Triclinic In4S2TeSe3 from first principles

In4S2TeSe3 was modelled from In2STe2 (Imm2; itself a constructed crystal) by replacing 75% of the Te by Se in an ordered pattern.

How was it computed?
Our DFT code relaxed the cell in r2SCAN, with our DFT code's soft PAW datasets, plane waves to 500 eV, Gaussian smearing of 0.02 eV. That geometry also served for the hybrid HSE06 (VASP). A copy was also relaxed with PBEsol (our DFT code).

Computing times, on virtual CPUs of a shared Intel Xeon server
Method | k-points | One run
r2SCAN (our DFT code) | 4×4×3 | 2 min on 2 CPUs
PBEsol (our DFT code) | 4×4×3 | 1.9 min on 1 CPU
r2SCANh (VASP) | 2×2×2 | not given
HSE06 (VASP) | 2×2×2 | not given
One run is the wall time to compute the 10-atom cell from scratch, at fixed geometry with those k-points, plus any analysis of its bands, orbitals and charges, which differs between methods.

Spin-orbit coupling is left out of the properties listed below, though the crystal holds Te. The formation energy's elemental references include the S8 molecule.

What does the calculation predict?
Band gap (eV): r2SCAN gives 1.28, HSE06 gives 1.85, PBEsol gives 0.75
Formation energy (eV/atom): r2SCAN gives −0.648, PBEsol gives −0.451
Volume per atom (Å³): r2SCAN gives 30.37, PBEsol gives 28.89
Mean static permittivity: r2SCAN gives 11.5

In r2SCAN the valence edge is mainly S p.

What is known of its stability?
At 0 K, r2SCAN finds no imaginary vibration at the zone centre. Its r2SCAN energy of mixing from In2STe2 and In2SSe2 in the Imm2 structure is +5 meV/atom.

Where are the atoms?
The crystal is triclinic (P1). Its primitive cell in POSCAR format:
In4S2TeSe3
1.0
2.0857 6.1483 2.897
-2.0889 6.1946 -2.9944
-4.1773 -0.0442 5.8934
S In Se Te
2 4 3 1
Direct
0.8753 0.1202 0.8821
0.3791 0.619 0.3765
0.3479 0.3393 0.4971
0.8409 0.8442 0.0052
0.1584 0.145 0.0085
0.6591 0.6552 0.5004
0.0458 0.2627 0.3987
0.5527 0.7578 0.8902
0.7347 0.9498 0.3927
0.2652 0.4475 0.9078